Rb2Cu2HfS4 (C222)

Rb2Cu2HfS4 was derived from Rb2Ag2HfS4 (C222; itself a constructed crystal) by replacing Ag by Cu.

Our DFT code relaxed the cell in HSE06, with our DFT code's soft PAW datasets, plane waves to 420 eV, Gaussian smearing of 0.02 eV. A copy was also relaxed with r2SCAN (our DFT code), the hybrid HISS+SOC (our DFT code) and the machine-learned potential PET-OMat-S.

Computing times, on virtual CPUs of a shared AMD EPYC server
Method | k-points | One run
HSE06 (our DFT code) | 5×5×4 | 59 s on 4 CPUs
r2SCAN (our DFT code) | 5×5×4 | 75 s on 1 CPU
TPSS (VASP) | 5×5×4 | not given
HLE17 (VASP) | 5×5×4 | not given
HISS+SOC (our DFT code) | 3×3×3 | 2.6 min on 4 CPUs
HSE06+BSE (VASP) | 5×5×4 | not given
PET-OMat-S | n/a | under 1 s on 1 CPU
One run is the wall time to compute the 9-atom cell from scratch, at fixed geometry with those k-points, plus any analysis of its bands, orbitals and charges, which differs between methods. Semilocal runs correct the energies, forces and stresses of HISS+SOC (our DFT code) for a coarse k-mesh, and a single run's time leaves them out. The time of a method with +BSE in its name includes its semilocal bands and screening, but not the run whose gap it borrows.

The formation energy's elemental references include the S8 molecule. HISS is a doubly range-separated hybrid on PBE, with exact exchange only at middle range.

The crystal is orthorhombic (C222). Its primitive cell in extended XYZ format, in Å:
9
Lattice="2.8844 -6.7544 0 2.8844 6.7544 0 0 0 5.7667" pbc="T T T"
S 4.289 -1.312 4.365
S 1.48 1.312 4.365
S 4.289 1.312 1.402
S 1.48 -1.312 1.402
Rb 1.442 3.377 1.518
Rb 1.442 -3.377 4.248
Cu 0 0 0
Cu 2.884 0 2.883
Hf 2.884 0 0

At 0 K, HSE06 finds no imaginary vibration at the zone centre.

Band gap (eV): HSE06 gives 3.31, r2SCAN gives 2.45, HISS+SOC gives 3.70
Formation energy (eV/atom): HSE06 gives −1.214, r2SCAN gives −1.264, PET-OMat-S gives −1.083
Volume per atom (Å³): HSE06 gives 24.97, r2SCAN gives 24.24, HISS+SOC gives 24.70, PET-OMat-S gives 24.81
Bulk modulus (GPa): PET-OMat-S gives 29
Harmonic-mean electron mass (m_e): r2SCAN gives 0.561, HISS+SOC gives 0.548
Shear modulus (GPa): PET-OMat-S gives 17
Debye temperature from elasticity (K): PET-OMat-S gives 220

In HSE06 the gap is indirect. HLE17 in the program VASP disagrees on the harmonic-mean electron mass, giving 1.739 m_e. Excitons were added by the Bethe-Salpeter equation (HSE06+BSE, in VASP), on r2SCAN bands moved rigidly to the gap of HSE06. The equation's k-mesh and limited bands can put its refractive index 5% off, or 10% near the absorption edge. HSE06's gap is often 1 to 3 eV too narrow in a wide-gap crystal, and about 1 eV in a thin film, which puts the excitons too low by as much, and an index up to 15% too high. In HSE06+BSE, the mean refractive index at 589 nm is 2.43.